Relaxed structures: amorphous As33Sb21Ga16Se30

A learned potential made each cell by melting and quenching, and DFT then relaxed it at 0 K.

A cell of the glass, with its volume free (33 As, 16 Ga, 21 Sb and 30 Se atoms), relaxed in r2SCAN+rVV10:
100
Lattice="13.9629 0 0 0 13.9629 0 0 0 13.9629" pbc="T T T"
As 9.772 10.295 0.01
Ga 10.152 12.723 0.141
Ga 7.415 1.402 0.206
As 0.47 7.27 0.327
Sb 3.058 0.962 0.488
Se 10.268 7.015 0.451
Se 5.591 6.682 0.602
Ga 12.41 5.944 0.754
As 13.722 9.611 0.757
Ga 4.738 4.455 0.962
Se 0.86 2.566 1.09
Se 12.336 13.144 1.146
Sb 8.303 5.139 1.167
Ga 3.976 10.267 1.356
Se 6.37 10.308 1.575
Se 2.523 12.193 1.59
Ga 6.468 12.659 1.673
Sb 10.464 3.113 1.817
Se 8.641 13.807 1.759
Se 6.514 3.004 1.873
Ga 1.739 7.003 2.444
Se 3.224 4.997 2.858
Ga 4.909 6.861 2.905
As 11.893 5.057 2.983
Se 3.348 8.729 3.175
As 11.845 8.909 3.407
As 10.313 6.905 3.463
As 10.022 10.64 3.534
Sb 11.326 13.043 3.529
Ga 3.225 13.157 3.688
Se 5.613 13.78 3.673
Se 13.805 12.255 4.103
Se 2.324 1.321 4.256
Se 6.807 6.514 4.338
Se 0.414 7.115 4.446
Sb 13.912 4.528 4.704
Se 9.147 3.442 5.149
Se 12.537 1.815 5.185
Ga 0.52 0.388 5.447
Se 3.091 11.464 5.387
Sb 6.263 9.823 5.562
As 11.837 8.75 5.949
Se 5.33 3.014 6.029
As 10.357 6.766 5.979
As 10.094 10.536 6.038
Ga 5.786 5.455 6.206
Se 3.664 6.74 6.226
Sb 5.41 12.579 6.152
Sb 13.95 11.144 6.524
As 12.131 5.201 6.605
Se 8.179 13.922 6.608
Ga 7.654 2.339 6.673
Ga 10.966 2.999 6.68
As 11.598 12.295 7.039
As 4.181 8.934 7.109
Se 1.724 3.569 7.429
As 1.262 13.244 7.587
Sb 7.842 9.611 8.033
Ga 3.952 2.939 8.076
Sb 1.645 6.061 8.127
As 6.7 5.862 8.493
As 12.849 5.938 8.797
As 8.124 3.272 8.88
As 5.787 8.111 8.856
As 13.585 0.455 9.037
As 0.641 9.091 9.028
As 10.486 2.696 9.083
Sb 9.373 6.938 9.1
Sb 11.849 8.731 9.074
Sb 6.193 11.651 9.207
Sb 8.543 13.325 9.174
As 11.209 11.45 9.294
Se 3.826 0.973 9.399
As 4.855 4.69 9.635
As 11.043 4.899 10.12
Sb 1.445 11.34 10.074
Ga 1.629 1.161 10.363
As 3.116 6.263 10.429
Sb 7.106 1.515 10.578
As 13.017 12.558 10.581
Se 0.443 3.244 11.041
As 5.759 8.1 11.301
As 0.802 8.055 11.361
As 8.891 10.432 11.63
Ga 5.836 3.686 11.668
Sb 8.402 7.799 11.725
Sb 12.087 7.783 11.802
Sb 6.231 10.701 11.995
Se 10.213 13.828 11.993
As 9.042 1.981 12.367
Se 7.864 4.717 12.48
Sb 1.917 4.875 12.451
Se 1.764 13.826 12.464
As 1.292 10.115 12.684
As 3.889 3.217 13.023
As 12.025 10.175 12.957
Sb 13.362 1.722 13.175
Se 3.357 9.115 13.291
Se 11.698 3.858 13.511
Se 5.679 13.741 13.569

A cell of the glass, with its volume free (33 As, 16 Ga, 21 Sb and 30 Se atoms), relaxed in r2SCAN+rVV10:
100
Lattice="13.9186 0 0 0 13.9186 0 0 0 13.9186" pbc="T T T"
Se 5.562 10.232 0.346
Sb 6.405 5.208 0.364
Ga 7.367 11.861 0.388
Se 0.39 0.758 0.47
As 12.67 4.011 0.653
Se 10.132 0.703 0.794
Ga 11.162 12.529 0.9
Se 9.409 10.821 1.305
As 0.781 5.334 1.391
Sb 8.691 6.671 1.443
As 7.252 2.959 1.504
Ga 4.674 13.788 1.455
Ga 11.199 2.415 2.006
Se 4.249 2.239 2.127
Se 6.952 13.489 2.058
As 4.808 6.448 2.216
Se 9.228 3.814 2.523
Se 12.899 12.424 2.541
Sb 2.599 8.463 2.906
Se 3.13 12.579 2.879
Sb 12.637 9.902 2.959
As 6.68 7.839 3.103
Sb 1.896 1.734 3.315
Sb 4.754 10.537 3.259
Se 1.519 4.329 3.506
Se 12.606 6.419 3.633
Se 12.482 1.958 3.929
As 1.021 10.285 4.232
Sb 5.906 2.375 4.283
As 4.739 5.259 4.385
Ga 12.654 4.234 4.76
As 9.288 8.814 4.815
As 6.976 6.125 4.905
As 7.338 11.985 5.009
As 11.073 10.415 5.095
Sb 9.957 12.922 5.051
As 3.143 7.125 5.201
Se 10.2 4.756 5.321
Ga 10.961 7.041 5.277
As 3.567 1.949 5.567
Sb 1.311 13.041 5.713
As 6.429 0.183 5.904
As 0.607 9.355 6.444
Sb 4.423 10.658 6.369
As 1.013 6.891 6.618
As 9.794 1.809 6.7
Se 13.683 3.638 6.854
As 4.142 13.895 6.894
As 3.477 3.893 7.045
Ga 6.734 7.509 6.988
As 4.319 8.156 7.112
Se 13.084 13.348 7.149
Ga 12.239 1.707 7.206
As 8.642 9.069 7.177
As 2.032 11.121 7.412
As 7.5 11.238 7.431
As 9.339 4.079 7.462
Se 11.979 7.263 7.466
Sb 12.105 9.821 7.6
As 5.821 3.357 7.722
As 9.646 12.428 7.699
As 8.597 0.603 8.45
Sb 2.225 7.454 9.091
Sb 11.359 4.528 9.197
Sb 2.41 2.819 9.255
Sb 4.988 1.441 9.481
Se 6.795 7.04 9.51
Se 12.186 2.037 9.693
Ga 5.847 4.814 9.764
As 3.394 5.164 9.998
Ga 1.982 11.388 10
Sb 11.331 12.042 10.336
Se 0.311 9.687 10.369
Se 4.261 10.927 10.43
Se 10.815 7.982 10.535
As 9.046 4.25 10.561
Se 0.204 5.812 10.644
Se 1.093 13.533 10.586
Sb 10.1 0.737 10.731
Ga 8.798 6.667 10.959
As 9.002 10.814 10.994
Sb 5.535 3.232 11.873
Ga 12.38 6.74 12.026
Se 7.772 12.631 12.025
Ga 2.216 5.722 12.09
As 10.128 3.298 12.494
Se 3.254 7.812 12.51
Ga 1.218 9.04 12.539
Sb 0.182 2.701 12.692
Ga 4.111 11.527 12.758
Se 12.327 11.74 12.806
Ga 0.667 12.877 12.824
Sb 10.219 9.397 12.949
Sb 7.814 1.914 13.012
Se 7.959 7.936 12.986
Se 4.254 13.882 13.054
As 10.95 5.411 13.567
As 2.244 4.001 13.794
Se 13.383 8.006 13.8
Se 1.896 11.02 13.807

A cell of the glass, with its volume free (33 As, 16 Ga, 21 Sb and 30 Se atoms), relaxed in r2SCAN+rVV10:
100
Lattice="14.027 0 0 0 14.027 0 0 0 14.027" pbc="T T T"
Ga 10.689 2.308 0.118
Ga 12.64 5.76 0.14
Ga 2.578 5.164 0.19
Ga 5.639 7.23 0.436
Ga 0.771 12.197 0.631
Ga 3.507 10.735 0.898
As 9.03 11.312 0.946
Sb 1.402 1.995 0.966
Sb 6.869 12.956 1.013
Se 7.506 3.427 1.144
As 0.421 4.541 1.392
Ga 5.157 3.564 1.586
Se 12.09 7.608 1.592
Se 1.345 10.082 1.623
Se 7.077 8.498 1.805
Se 4.173 5.899 1.919
Ga 11.415 13.794 1.929
Se 13.866 13.866 2.104
Se 10.936 2.133 2.515
Sb 8.454 6.425 2.49
Se 5 11.677 2.582
Ga 8.468 2.25 2.983
Se 7.646 13.969 3.309
Se 4.893 2.02 3.383
Se 11.173 12.066 3.511
As 0.699 5.586 3.674
Sb 2.436 2.513 3.755
As 12.66 6.957 3.8
As 10.836 5.297 4.289
Sb 6.573 5.259 4.465
Se 8.122 10.231 4.516
Ga 5.75 10.304 4.511
Sb 1.279 12.081 4.623
Ga 9.07 12.401 4.641
Se 4.852 8.042 4.738
As 9.548 7.372 4.811
Se 8.087 3.195 5.14
As 13.779 3.725 5.1
As 10.345 1.202 5.674
Sb 11.423 9.524 5.65
As 12.789 0.706 5.776
Sb 1.778 0.603 5.875
As 12.997 12.235 6.079
As 5.582 13.576 6.142
As 3.703 4.448 6.27
As 1.572 8.327 6.267
As 11.919 4.781 6.434
Sb 7.875 6.477 6.73
As 5.1 11.219 6.682
Sb 2.424 10.871 6.934
As 9.692 13.184 6.892
As 5.733 8.138 6.977
As 13.299 8.334 7.19
Sb 1.329 3.571 7.274
As 10.724 2.836 7.472
Se 9.737 9.614 7.619
Sb 3.77 0.355 7.888
As 4.818 2.835 7.895
As 4.305 6.296 7.874
Sb 7.517 0.14 7.99
As 12.872 1.644 8.095
As 2.198 7.479 8.528
Sb 0.094 12.441 8.516
Sb 0.2 5.736 8.875
Sb 7.372 4.097 9.017
As 13.382 9.922 9.087
Sb 7.367 11.588 9.254
As 11.945 13.795 9.47
Sb 10.922 9.127 9.925
Se 3.816 3.53 9.967
As 5.201 5.543 10.106
Se 9.346 5.672 10.084
Se 6.765 8.416 10.229
Ga 1.375 9.184 10.422
Se 3.064 10.853 10.357
Sb 9.343 1.429 10.829
Se 1.659 0.734 10.909
Sb 9.823 11.675 10.856
Se 7.07 2.61 11.132
Sb 11.128 3.847 11.142
As 0.795 4.768 11.315
Ga 13.387 0.209 11.44
Se 6.052 12.309 11.429
Ga 8.051 6.982 11.717
Ga 2.034 12.535 11.678
As 13.156 6.551 11.887
Ga 6.117 9.966 11.958
As 2.615 6.312 12.053
Se 13.733 11.934 12.45
As 0.965 8.08 12.557
As 8.484 10.256 12.801
Se 12.785 2.058 12.923
Se 6.491 5.638 12.92
Se 9.688 8.216 13
Se 4.332 9.033 13.336
As 8.957 0.787 13.401
Se 10.422 4.668 13.549
Se 3.717 2.998 13.736
As 10.525 12.967 13.833
Se 3.057 12.932 13.902

A cell of the glass, with its volume free (33 As, 16 Ga, 21 Sb and 30 Se atoms), relaxed in r2SCAN+rVV10:
100
Lattice="14.0041 0 0 0 14.0041 0 0 0 14.0041" pbc="T T T"
As 0.094 4.623 0.176
Se 9.044 13.116 0.411
Se 11.805 1.423 0.502
Se 12.656 11.218 0.514
Ga 11.737 5.285 0.65
Ga 8.161 9.712 0.723
As 5.852 10.358 1.148
Se 11.591 7.652 1.208
As 4.127 13.676 1.318
As 6.688 1.644 1.462
Se 3.935 4.676 1.487
Sb 7.591 4.101 1.748
Sb 2.107 11.982 1.693
Se 1.62 1.778 2.38
Sb 1.519 4.373 2.497
Se 9.587 10.115 2.593
Ga 8.166 0.106 2.709
As 0.842 7.912 2.652
Se 11.756 4.563 2.947
Sb 13.075 1.599 3.147
Sb 6.825 7.386 3.111
As 3.219 7.867 3.123
Ga 9.598 3.559 3.409
Sb 9.838 7.657 3.364
As 13.989 10.367 3.528
Sb 3.674 10.603 3.693
Se 10.033 1.173 3.814
As 7.298 12.058 3.824
As 13.432 13.023 4.126
Sb 6.519 4.773 4.348
Sb 5.506 1.557 4.744
As 5.139 12.764 4.729
Sb 13.517 7.042 4.874
As 12.28 9.414 5.049
As 3.469 6.484 5.098
As 1.653 13.164 5.195
Se 7.063 8.795 5.252
Se 8.855 4.711 5.45
As 1.593 10.685 5.396
Sb 0.024 2.656 5.838
Sb 8.741 12.574 6.013
Sb 8.022 1.398 6.291
Ga 5.134 7.851 6.347
As 12.218 13.255 6.315
Se 3.81 2.471 6.431
As 1.551 6.901 6.619
As 0.361 0.224 7.121
Se 11.784 2.927 7.066
Ga 12.639 10.834 7.075
Ga 5.173 11.877 7.068
Se 3.974 9.742 7.405
As 1.151 4.599 7.457
Se 11.773 6.901 7.474
Se 7.366 11.417 7.84
Ga 12.782 4.865 8.213
Se 5.759 6.747 8.425
Ga 4.13 1.195 8.454
Se 3.531 12.942 8.467
As 6.645 1.349 8.595
Se 10.672 10.343 8.685
Se 0.398 10.682 8.691
As 7.197 3.646 9.2
As 9.573 3.227 9.261
As 11.457 0.044 9.408
Ga 11.164 8.074 9.43
Ga 4.761 8.624 9.441
Sb 3.764 4.654 9.485
Sb 13.77 1.408 9.649
Se 9.132 6.9 10.063
Sb 1.486 6.42 10.183
Ga 12.595 10.631 10.208
As 7.828 13.929 10.202
Se 2.889 2.21 10.25
Se 12.678 4.77 10.62
As 9.791 1.301 10.771
Se 2.793 8.603 10.763
Ga 10.323 4.833 10.997
As 0.599 13.264 11.144
Se 6.241 9.675 11.162
Se 12.665 8.512 11.446
As 12.187 12.743 11.356
As 6.991 3.694 11.652
Ga 8.235 8.312 11.746
As 5.091 5.241 11.788
Sb 6.357 1.085 12.087
Sb 3.73 12.053 12.063
Se 9.397 10.264 12.596
Sb 13.618 2.318 12.827
Sb 1.805 6.312 13.045
As 3.257 0.515 13.123
As 3.383 4.136 13.157
Se 9.952 4.513 13.326
Sb 5.077 8.53 13.349
As 0.899 0.074 13.457
Ga 11.495 9.406 13.463
Se 2.401 10.419 13.633
As 8.457 1.392 13.714
Ga 11.423 13.107 13.774
Se 7.545 7.375 13.857
As 5.689 12.422 13.881

A cell of the glass, with its volume free (33 As, 16 Ga, 21 Sb and 30 Se atoms), relaxed in r2SCAN+rVV10:
100
Lattice="13.9278 0 0 0 13.9278 0 0 0 13.9278" pbc="T T T"
Se 13.377 10.781 0.089
Se 3.121 12.732 0.054
Ga 2.435 1.291 0.304
Ga 11.874 2.207 0.613
As 2.28 5.012 0.599
Ga 1.736 10.831 0.677
Se 5.015 1.399 0.756
Se 6.361 11.409 0.871
As 4.582 5.267 1.409
As 9.009 5.999 1.553
Sb 10.502 11.746 1.684
Se 0.005 7.27 1.843
As 7.288 7.64 2.089
Ga 2.152 8.211 2.327
Ga 4.39 2.991 2.427
As 0.819 4.198 2.443
Sb 10.927 8.999 2.4
As 7.912 11.999 2.445
Se 2.051 2.048 2.61
Se 8.063 3.91 2.602
Se 11.19 1.432 2.884
Se 1.899 10.441 3.127
As 3.724 6.579 3.293
Se 7.722 0.317 3.373
Sb 4.664 10.532 3.691
Se 11.37 5.342 3.824
As 3.933 13.1 3.88
Ga 10.076 3.37 4.008
As 8.914 8.515 4.087
As 11.064 12.038 4.35
As 7.62 10.582 4.458
Se 4.916 2.687 4.736
As 12.249 9.899 4.66
Sb 12.658 0.349 4.831
Sb 2.222 4.92 4.785
Sb 5.821 7.169 4.844
Ga 5.81 0.316 4.89
Sb 7.018 4.49 5.212
Se 0.52 6.752 5.389
Se 0.213 2.765 5.649
Ga 12.898 4.919 5.561
As 2.52 12.204 5.743
As 9.032 12.146 5.759
As 10.72 8.556 6.048
As 9.213 2.402 6.105
As 4.376 10.656 6.38
As 2.868 8.718 6.658
As 11.002 0.862 6.885
Se 8.436 6.355 6.865
As 4.104 6.588 6.853
Se 6.47 0.356 7.243
As 2.68 0.154 7.325
As 9.669 10.349 7.326
Ga 9.737 4.386 7.517
Se 13.245 12.011 7.462
Ga 12.765 2.416 7.665
Se 12.125 4.794 7.87
Sb 13.583 9.404 7.994
As 7.423 9.456 8.049
Sb 5.945 3.696 8.07
As 4.667 13.144 8.416
Se 1.669 4.941 8.563
Sb 6.012 6.509 8.771
Ga 0.852 13.378 8.811
As 2.176 9.187 8.977
Sb 3.294 2.99 9.133
Sb 10.896 11.739 9.467
Se 13.776 1.473 9.62
Sb 6.654 11.505 9.781
As 8.419 0.906 9.937
Ga 2.221 6.848 9.883
Sb 10.87 7.57 9.897
Se 9.52 4.46 9.964
As 8.357 8.394 10.112
As 7.549 3.18 10.216
As 12.392 9.728 10.368
As 4.446 0.496 10.549
Se 1.081 12.013 10.848
As 8.878 10.559 11.038
Se 4.319 6.456 11.11
Se 4.762 10.398 11.155
Sb 10.642 1.554 11.382
Ga 4.268 3.983 11.389
Se 0.269 6.71 11.544
Ga 3.423 12.411 11.542
Sb 13.732 4.024 11.729
Sb 6.752 0.227 11.927
Se 11.076 12.929 12.036
Ga 13.411 12.725 12.623
As 2.277 3.365 12.769
Sb 10.671 7.529 12.809
Sb 6.355 2.999 12.856
Sb 8.222 6.041 12.928
As 9.278 9.834 13.348
Se 13.79 0.97 13.587
Sb 6.873 8.616 13.574
Se 9.63 1.847 13.746
Ga 1.174 7.137 13.712
Se 12.405 4.493 13.92
Se 2.973 8.775 13.897

A cell of the glass, with its volume free (33 As, 16 Ga, 21 Sb and 30 Se atoms), relaxed in r2SCAN+rVV10:
100
Lattice="13.9528 0 0 0 13.9528 0 0 0 13.9528" pbc="T T T"
Ga 13.125 8.853 0.264
Se 12.859 6.357 0.364
Ga 4.44 2.929 0.513
As 7.959 3.749 0.465
Se 9.229 11.517 0.661
Ga 5.13 12.932 0.736
Ga 1.523 13.174 0.791
Se 8.893 7.661 1.002
Se 3.42 0.71 1.264
Se 2.776 4.599 1.293
Ga 2.924 9.612 1.422
Se 13.209 13.815 1.359
Sb 13.153 2.451 1.696
Ga 10.909 6.4 1.669
Ga 4.531 6.27 1.77
Se 12.447 10.349 1.977
As 6.373 2.858 2.104
As 9.638 4.297 2.158
As 10.58 2.016 2.419
Se 2.154 11.568 2.589
Ga 7.976 11.443 2.783
Se 6.169 12.999 2.846
Se 3.559 8.004 3.083
As 6.005 4.983 3.307
Sb 0.282 7.179 3.309
As 7.203 9.193 3.623
Sb 2.372 3.338 3.676
Ga 0.092 10.743 3.703
Se 11.59 7.14 3.836
Se 9.853 12.34 4.046
Sb 8.486 5.807 4.124
As 13.541 2.13 4.349
As 1.023 0.14 4.385
As 11.173 1.539 4.776
Sb 5.066 10.255 4.779
As 0.873 5.142 5.013
Se 0.871 8.951 5.12
Se 7.14 1.531 5.221
Se 13.404 12.51 5.256
Sb 4.563 4.143 5.431
As 11.396 3.906 5.472
Ga 8.611 13.603 5.601
As 8.454 9.67 5.723
Sb 4.276 13.531 6.098
As 9.087 4.261 6.249
As 2.823 6.1 6.214
As 7.004 11.644 6.194
As 2.241 1.294 6.254
Sb 11.471 9.502 6.505
As 4.995 8.507 6.863
Sb 12.5 6.722 7.004
As 2.804 11.512 7.106
Se 7.334 8.089 7.195
Ga 7.413 1.546 7.608
As 12.228 2.888 7.635
As 9.948 6.081 7.714
Se 9.356 0.181 7.824
As 2.337 4.371 8.013
Sb 13.727 10.634 7.976
Sb 0.74 0.702 8.394
As 4.599 10.416 8.427
As 5.494 13.948 8.448
As 13.839 4.503 8.614
As 6.682 11.793 8.619
Se 6.79 3.575 8.683
As 10.792 4.255 9.15
Sb 10.406 9.804 9.148
As 2.189 8.011 9.155
As 1.831 12.354 9.161
Se 11.969 11.868 9.439
As 12.266 7.745 9.511
As 2.51 1.945 10.02
Se 6.13 6.572 10.039
As 2.56 5.748 10.148
As 0.237 9.062 10.204
Sb 8.573 3.308 10.516
As 3.869 9.221 10.506
Sb 3.831 13.599 10.571
Sb 8.463 6.185 11.065
Sb 12.468 1.506 11.163
Sb 11.916 5.729 11.304
Se 9.478 13.417 11.271
Ga 4.733 5.449 11.588
Se 7.73 9.757 11.744
Sb 0.783 5.115 12.035
Se 4.964 3.139 12.13
Sb 1.073 2.21 12.266
Ga 2.69 10.519 12.315
Se 11.657 9.398 12.396
Se 1.347 12.487 12.453
Ga 7.921 11.981 12.564
Sb 11.823 13.072 12.749
Se 6.336 13.739 12.823
Se 11.038 2.907 12.877
Ga 9.482 9.412 13.337
Se 5.292 6.962 13.533
Ga 7.599 6.054 13.575
Se 1.59 8.644 13.576
Sb 9.669 0.752 13.661
Se 4.609 10.62 13.944
